Relaxed structures from a DFT study of F on O's site in amorphous Ga-Zn oxide (Ga:Zn = 2:1)

They can include metastable forms and reference structures, such as a clean host or a free molecule. Learned potentials proposed many of the starting structures, and made any amorphous part.

A periodic cell (FGa48O95Zn24, charge +1), relaxed in r2SCAN:
168
Lattice="12.835 0 0 0 12.835 0 0 0 12.835" pbc="T T T"
O 1.111 0.009 0.025
Ga 9.13 8.025 0.056
O 1.4 9.991 0.243
Ga 10.902 3.194 0.275
O 3.731 8.252 0.398
O 6.691 2.554 0.497
O 9.22 3.69 0.451
O 11.56 12.114 0.547
O 8.972 0.323 0.622
O 9.361 9.841 0.637
Ga 1.863 1.475 0.742
O 2.961 5.428 0.678
O 10.8 7.241 0.826
O 5.618 5.911 0.902
Ga 3.246 9.955 0.863
O 0.666 7.035 1.013
O 3.619 1.782 1.077
Ga 0.261 11.199 1.132
Ga 7.549 1.169 1.5
Ga 4.056 6.827 1.491
O 8.492 7.03 1.548
O 6.154 0.012 1.598
Zn 1.554 5.546 1.942
O 12.029 9.802 1.914
Zn 10.619 0.384 1.98
O 11.123 2.467 1.986
Ga 6.847 6.61 2.073
Ga 0.071 8.232 2.271
Ga 10.233 10.029 2.268
O 1.148 1.724 2.49
Ga 10.103 6.925 2.587
O 5.493 7.796 2.6
O 3.662 10.534 2.581
O 0.027 4.716 2.662
O 1.086 11.648 2.766
Zn 3.944 2.184 2.906
O 8.121 2.18 2.897
Ga 12.649 2.945 2.929
O 9.827 11.669 2.95
Zn 5.051 11.983 2.937
Zn 9.582 3.428 3.037
O 4.921 3.796 2.966
O 3.125 6.29 3.117
O 1.558 8.661 3.288
O 9.579 8.673 3.346
Zn 6.771 3.491 3.408
O 11.822 7.303 3.424
O 10.205 5.265 3.523
O 7.192 5.433 3.47
Ga 0.597 0.313 3.696
Ga 2.156 10.359 3.674
O 11.614 0.592 3.867
O 4.463 0.726 3.92
Ga 4.16 5.041 3.997
Ga 5.645 9 3.961
O 6.174 10.763 4.005
Ga 12.079 5.688 4.249
F 2.715 3.699 4.349
Zn 2.03 7.307 4.564
Ga 10.164 11.999 4.732
O 12.599 3.048 4.793
O 7.082 8.063 4.86
Ga 8.732 8.937 4.957
O 9.631 3.072 5.115
O 0.954 5.68 5.057
Ga 6.81 6.211 5.092
O 6.618 2.762 5.226
O 4.327 9.016 5.219
O 1.336 0.568 5.326
O 8.692 10.762 5.333
Ga 5.403 1.331 5.382
O 5.011 5.878 5.373
O 2.167 10.641 5.44
Ga 1.194 3.907 5.483
Zn 9.673 4.947 5.541
Zn 11.193 1.85 5.552
Ga 6.973 11.337 5.585
O 11.492 11.27 5.736
O 9.508 0.583 5.817
Ga 8.208 2.013 5.835
O 6.848 0.305 5.976
O 11.327 5.759 6.048
Ga 2.86 0.692 6.349
O 7.995 5.535 6.302
Ga 3.959 10.538 6.267
O 4.268 12.358 6.335
O 4.033 2.151 6.361
O 2.521 7.288 6.42
O 9.594 8.381 6.431
Zn 4.424 7.521 6.454
O 12.632 8.54 6.57
Zn 0.131 12.326 6.556
Zn 11.054 9.681 6.722
Zn 1.454 9.358 6.905
O 5.989 10.575 7.025
O 1.854 3.949 7.154
O 11.87 1.012 7.263
Ga 12.03 6.97 7.267
Ga 2.029 5.814 7.415
O 8.12 2.849 7.649
Zn 9.976 12.812 7.605
Zn 9.059 7.264 7.827
O 3.063 10.077 7.832
Ga 7.507 4.626 7.881
Zn 5.824 12.425 7.882
O 1.961 0.522 7.972
Zn 4.733 3.002 7.958
O 5.584 7.491 7.953
O 0.511 11.05 8.031
O 5.718 4.601 8.318
O 0.526 6.29 8.387
Zn 6.045 9.278 8.49
O 10.426 10.99 8.457
Zn 1.832 2.478 8.598
O 10.866 7.587 8.576
O 7.962 12.539 8.573
O 5.956 1.459 8.72
Ga 2.31 11.605 8.677
O 3.073 6.029 8.905
O 8.285 5.951 8.909
Ga 7.859 1.574 9.032
Ga 4.9 6.131 8.995
Ga 11.82 1.435 9.056
O 9.999 1.298 9.178
O 4.205 12.201 9.263
Ga 12.071 11.077 9.358
O 3.513 2.534 9.47
O 7.769 9.658 9.538
Ga 8.812 11.157 9.486
O 0.135 2.751 9.596
Ga 4.52 1.081 9.898
Ga 1.42 6.548 10.048
O 12.302 12.748 10.175
Ga 11.307 7.977 10.279
O 5.181 9.381 10.385
O 2.025 11.022 10.422
O 12.269 9.633 10.527
Zn 8.173 6.555 10.71
O 2.165 8.117 10.681
Zn 3.988 10.929 10.725
O 8.082 2.029 10.832
O 4.989 6.455 10.806
O 1.608 4.895 10.879
O 12.581 6.9 11.04
Zn 9.67 0.945 11.136
O 9.593 11.804 11.05
Ga 0.283 3.613 11.201
O 9.788 7.625 11.188
Ga 6.857 9.437 11.19
Ga 1.214 9.591 11.221
Zn 4.016 8.046 11.301
O 7.334 4.906 11.442
O 5.073 0.815 11.603
O 11.381 1.86 11.89
O 4.563 3.786 11.894
Ga 12.334 0.252 11.997
Ga 5.672 5.307 12.026
O 7.397 7.915 12.015
Ga 7.906 3.322 12.113
Ga 2.812 4.288 12.133
O 7.126 11.003 12.115
O 1.539 2.894 12.435
O 11.995 4.516 12.403
O 4.116 11.068 12.605
Ga 8.826 11.44 12.691
Zn 5.671 12.117 12.734
Ga 4.991 2.197 12.763
Ga 12.165 6.393 12.762

A periodic cell (FGa48O95Zn24, charge +1), relaxed in HSE06:
168
Lattice="12.835 0 0 0 12.835 0 0 0 12.835" pbc="T T T"
O 1.114 0.024 0.022
Ga 9.13 8.032 0.054
O 1.399 10.003 0.231
Ga 10.907 3.191 0.266
O 9.229 3.689 0.417
O 3.727 8.256 0.408
O 6.692 2.54 0.474
O 11.575 12.12 0.547
O 9.365 9.845 0.638
O 8.965 0.307 0.651
Ga 1.864 1.484 0.739
O 2.959 5.437 0.687
O 10.784 7.221 0.82
O 5.616 5.923 0.901
Ga 3.242 9.962 0.854
O 0.645 7.028 1.016
O 3.617 1.792 1.067
Ga 0.256 11.193 1.131
Ga 7.543 1.17 1.498
Ga 4.055 6.832 1.494
O 6.147 0.019 1.598
O 8.485 7.052 1.552
O 12.024 9.792 1.898
Zn 10.621 0.375 1.985
O 11.128 2.482 1.98
Zn 1.55 5.557 1.951
Ga 6.845 6.617 2.071
Ga 0.063 8.229 2.269
Ga 10.234 10.024 2.269
O 1.148 1.725 2.485
Ga 10.094 6.925 2.581
O 5.497 7.799 2.603
O 3.638 10.548 2.568
O 0.03 4.708 2.672
O 1.066 11.642 2.766
Zn 3.954 2.179 2.894
O 8.115 2.201 2.874
Ga 12.649 2.939 2.935
Zn 5.052 11.98 2.94
Zn 9.595 3.421 3.038
O 4.918 3.795 2.978
O 9.846 11.658 2.964
O 3.135 6.293 3.119
O 1.542 8.658 3.289
O 9.582 8.674 3.35
Zn 6.769 3.498 3.412
O 11.809 7.304 3.412
O 10.202 5.272 3.524
O 7.194 5.439 3.462
Ga 0.597 0.316 3.688
Ga 2.141 10.355 3.66
O 11.623 0.608 3.856
O 4.474 0.732 3.92
Ga 4.165 5.046 3.997
Ga 5.654 8.99 3.969
O 6.167 10.754 4.008
Ga 12.066 5.697 4.237
F 2.723 3.727 4.379
Zn 2.027 7.303 4.565
Ga 10.136 11.987 4.746
O 12.623 3.034 4.796
O 7.093 8.056 4.856
O 0.933 5.692 5.039
Ga 8.734 8.936 4.957
O 9.639 3.066 5.117
Ga 6.825 6.207 5.084
O 6.632 2.743 5.22
O 4.348 9.008 5.232
O 1.347 0.531 5.314
O 8.671 10.757 5.324
Ga 5.41 1.328 5.379
O 5.032 5.875 5.362
O 2.173 10.61 5.425
Zn 11.201 1.842 5.545
Ga 1.185 3.936 5.483
Zn 9.683 4.94 5.545
Ga 6.956 11.329 5.589
O 11.474 11.276 5.74
O 9.498 0.582 5.817
Ga 8.217 2.02 5.842
O 6.832 0.29 5.985
O 11.331 5.763 6.049
Ga 2.863 0.681 6.339
O 7.998 5.526 6.298
Ga 3.948 10.525 6.264
O 4.258 12.339 6.321
O 4.043 2.13 6.367
O 2.538 7.25 6.414
O 9.587 8.392 6.435
Zn 4.434 7.503 6.452
O 12.63 8.536 6.585
Zn 0.117 12.334 6.555
Zn 11.056 9.678 6.72
Zn 1.438 9.382 6.905
O 5.987 10.575 7.033
O 1.846 3.961 7.15
O 11.869 1.017 7.268
Ga 12.041 6.962 7.271
Ga 2.043 5.81 7.438
Zn 9.972 12.826 7.615
O 8.11 2.849 7.651
Zn 9.077 7.261 7.833
O 3.052 10.086 7.828
Ga 7.508 4.631 7.88
Zn 5.801 12.43 7.864
O 1.966 0.523 7.96
Zn 4.743 2.995 7.966
O 5.577 7.489 7.966
O 0.505 11.062 8.031
O 5.721 4.605 8.314
O 0.538 6.296 8.394
Zn 6.046 9.276 8.498
O 10.427 10.999 8.472
Zn 1.838 2.478 8.592
O 10.877 7.571 8.58
O 7.987 12.554 8.574
O 5.955 1.448 8.725
Ga 2.307 11.612 8.671
O 8.29 5.945 8.906
O 3.08 6.028 8.921
Ga 7.851 1.574 9.029
Ga 4.905 6.129 9.005
Ga 11.828 1.44 9.058
O 10.014 1.324 9.174
O 4.196 12.205 9.26
Ga 12.072 11.082 9.36
O 3.518 2.525 9.466
O 7.764 9.679 9.548
Ga 8.814 11.168 9.492
O 0.144 2.747 9.606
Ga 4.518 1.075 9.897
Ga 1.422 6.552 10.057
O 12.295 12.748 10.179
Ga 11.311 7.975 10.279
O 5.183 9.379 10.396
O 2.018 11.018 10.409
O 12.273 9.63 10.516
Zn 8.192 6.537 10.717
O 2.162 8.119 10.69
Zn 3.981 10.924 10.713
O 8.085 2.032 10.819
O 4.991 6.448 10.812
O 1.613 4.904 10.89
O 12.582 6.903 11.044
Zn 9.679 0.953 11.114
O 9.574 11.816 11.059
Ga 0.293 3.623 11.2
O 9.797 7.624 11.191
Ga 6.858 9.442 11.195
Ga 1.213 9.593 11.215
Zn 4.018 8.04 11.31
O 7.326 4.902 11.447
O 5.064 0.816 11.6
O 11.379 1.851 11.896
O 4.556 3.793 11.908
Ga 12.341 0.256 11.999
Ga 5.671 5.306 12.033
O 7.412 7.922 12.004
Ga 7.907 3.317 12.101
Ga 2.809 4.297 12.148
O 7.123 10.995 12.134
O 1.539 2.906 12.441
O 11.995 4.513 12.393
O 4.117 11.06 12.593
Ga 8.819 11.443 12.699
Zn 5.665 12.116 12.736
Ga 4.989 2.197 12.753
Ga 12.154 6.389 12.758

A periodic cell (FGa48O95Zn24, charge -1), relaxed in r2SCAN:
168
Lattice="12.835 0 0 0 12.835 0 0 0 12.835" pbc="T T T"
Ga 9.142 8.022 0.078
O 1.419 9.955 0.245
Ga 10.947 3.168 0.339
O 9.255 3.655 0.416
O 6.695 2.528 0.501
O 3.791 8.258 0.461
O 2.961 5.54 0.602
O 9.363 9.848 0.648
O 11.587 12.125 0.566
O 8.997 0.342 0.653
Ga 1.889 1.372 0.714
O 10.8 7.195 0.837
O 5.633 5.882 0.95
Ga 3.26 9.953 0.887
O 0.685 7.024 1.038
O 3.664 1.58 1.063
Ga 0.264 11.156 1.122
Ga 7.575 1.186 1.544
Ga 4.071 6.803 1.571
O 8.496 7.045 1.565
O 6.226 12.807 1.632
O 12.012 9.751 1.864
Zn 10.666 0.43 1.998
Zn 1.606 5.525 2.009
O 11.187 2.489 2.055
Ga 6.857 6.604 2.11
O 0.863 1.429 2.283
Ga 0.064 8.198 2.295
Ga 10.24 10.035 2.285
F 2.165 3.495 2.519
O 12.719 4.815 2.599
Ga 10.106 6.92 2.612
O 5.531 7.823 2.605
O 3.628 10.587 2.595
Zn 3.85 2.307 2.845
O 0.998 11.557 2.802
O 8.138 2.241 2.917
Ga 0.076 3.026 2.857
O 9.875 11.688 2.951
Zn 5.023 12.039 2.965
Zn 9.678 3.405 3.099
O 4.9 3.837 3.166
O 3.15 6.269 3.151
O 1.559 8.642 3.286
Zn 6.757 3.542 3.439
O 9.57 8.688 3.36
O 7.268 5.455 3.499
O 11.797 7.319 3.468
O 10.172 5.282 3.57
Ga 0.51 0.256 3.692
Ga 2.13 10.336 3.692
O 4.478 0.834 3.874
O 11.551 0.582 3.998
Ga 5.66 8.995 3.986
O 6.136 10.775 4.014
Ga 3.872 4.852 4.302
Ga 12.095 5.674 4.271
Zn 2.062 7.275 4.554
O 0.158 3.018 4.718
Ga 10.179 12.064 4.746
O 7.091 8.072 4.887
Ga 8.73 8.957 4.974
O 0.94 5.72 5.072
Ga 6.775 6.208 5.098
O 9.779 3.085 5.179
Ga 1.731 3.983 5.246
O 4.338 8.987 5.237
O 1.36 0.423 5.279
Ga 5.445 1.403 5.326
O 6.716 2.784 5.271
O 8.676 10.784 5.312
O 5.011 5.902 5.408
Zn 11.437 1.985 5.538
Zn 9.646 4.993 5.541
O 2.145 10.547 5.466
Ga 6.956 11.34 5.585
O 11.457 11.263 5.773
O 9.461 0.58 5.861
Ga 8.313 2.065 5.872
O 6.781 0.29 5.994
O 11.301 5.775 6.066
Ga 2.86 0.672 6.309
O 4.048 2.13 6.345
O 7.976 5.543 6.326
Ga 3.939 10.496 6.272
O 4.232 12.308 6.299
O 2.486 7.323 6.461
Zn 4.412 7.477 6.47
O 9.561 8.408 6.473
Zn 0.142 12.277 6.545
O 12.601 8.544 6.652
Zn 11.037 9.681 6.757
Zn 1.491 9.25 6.925
O 5.99 10.567 7.041
O 1.83 3.952 7.127
O 11.914 1.016 7.231
Ga 12.01 6.95 7.294
Ga 1.974 5.79 7.396
Zn 10.002 12.817 7.603
O 8.146 2.872 7.69
Zn 5.779 12.449 7.818
O 1.977 0.517 7.945
Ga 7.487 4.636 7.9
Zn 9.035 7.266 7.85
O 3.075 10.05 7.858
Zn 4.713 3.002 7.952
O 5.552 7.498 8.004
O 0.517 11.041 8.044
O 5.7 4.593 8.345
O 0.507 6.285 8.42
Zn 1.841 2.527 8.517
Zn 6.016 9.288 8.515
O 10.428 10.987 8.485
O 10.838 7.538 8.614
O 7.979 12.551 8.587
O 5.95 1.459 8.707
Ga 2.313 11.593 8.663
O 3.044 6.014 8.898
O 8.251 5.96 8.94
Ga 11.87 1.412 9.03
Ga 7.846 1.566 9.033
Ga 4.865 6.124 9.02
O 10.05 1.298 9.172
O 4.2 12.189 9.26
Ga 12.084 11.05 9.368
O 3.505 2.514 9.462
Ga 8.813 11.174 9.508
O 0.166 2.721 9.599
O 7.76 9.678 9.56
Ga 4.517 1.068 9.888
Ga 1.432 6.507 10.067
O 12.309 12.724 10.172
Ga 11.313 7.934 10.308
O 5.177 9.365 10.429
O 2.035 10.983 10.409
O 12.28 9.601 10.536
Zn 8.144 6.55 10.745
O 2.179 8.077 10.713
Zn 3.987 10.922 10.736
O 8.106 2.023 10.822
O 4.971 6.416 10.839
O 1.611 4.849 10.891
Zn 9.721 0.968 11.118
O 12.588 6.87 11.076
O 9.596 11.823 11.073
Ga 0.302 3.55 11.221
O 9.774 7.627 11.203
Ga 6.861 9.443 11.214
Ga 1.23 9.558 11.227
Zn 4.023 8.013 11.374
O 7.31 4.888 11.473
O 5.137 0.788 11.571
O 11.43 1.849 11.917
Ga 12.368 0.229 11.997
O 4.548 3.744 11.952
O 7.395 7.918 12.038
Ga 7.913 3.302 12.117
Ga 5.645 5.276 12.077
O 7.139 11.008 12.137
Ga 2.797 4.279 12.188
O 1.575 2.831 12.439
O 12.03 4.477 12.424
O 4.119 11.075 12.619
Ga 8.836 11.463 12.72
Ga 4.996 2.137 12.766
Ga 12.197 6.346 12.811
Zn 5.68 12.109 12.774
O 1.172 12.744 12.757

A periodic cell (FGa48O95Zn24, charge -1), relaxed in HSE06:
168
Lattice="12.835 0 0 0 12.835 0 0 0 12.835" pbc="T T T"
Ga 9.143 8.028 0.078
O 1.417 9.967 0.235
Ga 10.952 3.162 0.329
O 9.266 3.653 0.383
O 6.699 2.516 0.48
O 3.786 8.264 0.467
O 2.96 5.548 0.607
O 9.367 9.851 0.65
O 11.601 12.127 0.565
O 8.988 0.325 0.683
Ga 1.889 1.382 0.714
O 10.789 7.179 0.835
O 5.633 5.897 0.946
Ga 3.257 9.959 0.878
O 0.667 7.014 1.042
O 3.66 1.599 1.059
Ga 0.257 11.149 1.124
Ga 7.569 1.188 1.543
Ga 4.072 6.81 1.57
O 8.491 7.063 1.568
O 6.214 12.818 1.63
O 12.006 9.741 1.853
Zn 10.664 0.419 1.998
O 11.195 2.495 2.047
Zn 1.606 5.529 2.016
Ga 6.856 6.614 2.107
O 0.869 1.432 2.285
Ga 0.056 8.193 2.292
Ga 10.239 10.029 2.287
F 2.161 3.494 2.526
O 12.719 4.81 2.612
Ga 10.099 6.918 2.608
O 5.536 7.83 2.604
O 3.604 10.598 2.583
Zn 3.849 2.302 2.849
O 0.977 11.553 2.803
O 8.137 2.261 2.893
Ga 0.079 3.025 2.861
O 9.892 11.676 2.963
Zn 5.024 12.035 2.968
Zn 9.693 3.4 3.097
O 4.899 3.827 3.183
O 3.16 6.274 3.151
O 1.543 8.639 3.286
Zn 6.759 3.55 3.443
O 9.572 8.686 3.364
O 7.264 5.464 3.493
O 11.787 7.321 3.46
O 10.169 5.287 3.571
Ga 0.507 0.258 3.688
Ga 2.115 10.332 3.678
O 4.481 0.831 3.879
O 11.552 0.585 3.999
Ga 5.667 8.988 3.992
O 6.131 10.766 4.017
Ga 3.878 4.858 4.301
Ga 12.089 5.686 4.266
Zn 2.063 7.27 4.552
O 0.18 3.005 4.717
Ga 10.17 12.066 4.752
O 7.1 8.068 4.883
Ga 8.733 8.959 4.974
O 0.93 5.723 5.061
Ga 6.784 6.209 5.093
O 9.79 3.083 5.182
Ga 1.728 3.999 5.247
O 4.355 8.981 5.245
O 1.364 0.398 5.271
Ga 5.45 1.397 5.322
O 6.733 2.758 5.261
O 8.661 10.781 5.303
O 5.024 5.901 5.403
O 2.148 10.518 5.45
Zn 11.453 1.987 5.537
Zn 9.656 4.992 5.54
Ga 6.944 11.329 5.59
O 11.443 11.268 5.777
O 9.444 0.578 5.861
Ga 8.328 2.076 5.877
O 6.756 0.269 6.004
O 11.305 5.782 6.066
Ga 2.859 0.666 6.301
O 4.056 2.113 6.346
O 7.977 5.533 6.319
Ga 3.926 10.484 6.266
O 4.212 12.29 6.292
O 2.49 7.309 6.46
Zn 4.417 7.466 6.469
O 9.555 8.418 6.476
Zn 0.129 12.282 6.546
O 12.596 8.542 6.675
Zn 11.037 9.682 6.757
Zn 1.488 9.248 6.918
O 5.985 10.565 7.047
O 1.837 3.963 7.125
O 11.915 1.023 7.235
Ga 12.018 6.943 7.301
Ga 1.985 5.791 7.409
Zn 9.991 0.001 7.615
O 8.135 2.873 7.691
Zn 5.736 12.45 7.794
O 1.98 0.519 7.936
Ga 7.488 4.642 7.899
Zn 9.05 7.267 7.857
O 3.064 10.058 7.852
Zn 4.721 2.994 7.956
O 5.543 7.496 8.015
O 0.512 11.053 8.046
O 5.704 4.596 8.34
O 0.517 6.286 8.425
Zn 1.846 2.528 8.515
Zn 6.017 9.287 8.522
O 10.432 10.994 8.5
O 10.847 7.518 8.623
O 8.016 12.569 8.589
O 5.945 1.444 8.711
Ga 2.305 11.597 8.657
O 3.049 6.018 8.906
O 8.253 5.958 8.936
Ga 11.883 1.415 9.032
Ga 7.83 1.567 9.03
Ga 4.869 6.12 9.027
O 10.072 1.33 9.167
O 4.187 12.194 9.259
Ga 12.086 11.053 9.371
O 3.511 2.508 9.457
Ga 8.819 11.183 9.513
O 0.175 2.72 9.609
O 7.758 9.7 9.569
Ga 4.513 1.063 9.89
Ga 1.435 6.51 10.072
O 12.304 12.725 10.177
Ga 11.318 7.931 10.31
O 5.181 9.365 10.437
O 2.028 10.976 10.398
O 12.283 9.597 10.526
O 2.176 8.078 10.72
Zn 3.978 10.915 10.726
O 8.107 2.026 10.809
O 4.971 6.409 10.842
Zn 8.165 6.532 10.753
O 1.619 4.858 10.9
Zn 9.73 0.976 11.09
O 12.589 6.87 11.08
O 9.581 11.835 11.082
Ga 0.314 3.563 11.219
O 9.786 7.622 11.21
Ga 6.863 9.449 11.217
Ga 1.228 9.559 11.222
Zn 4.025 8.007 11.379
O 7.307 4.884 11.48
O 5.124 0.792 11.571
O 11.427 1.838 11.92
Ga 12.376 0.232 11.998
O 4.544 3.751 11.967
O 7.412 7.926 12.026
Ga 7.916 3.297 12.106
Ga 5.646 5.275 12.081
Ga 2.797 4.286 12.202
O 7.139 11.001 12.153
O 1.575 2.844 12.443
O 12.031 4.474 12.416
O 4.121 11.067 12.609
Ga 8.831 11.465 12.726
Ga 4.995 2.139 12.763
Ga 12.187 6.342 12.808
Zn 5.676 12.109 12.773
O 1.175 12.762 12.755
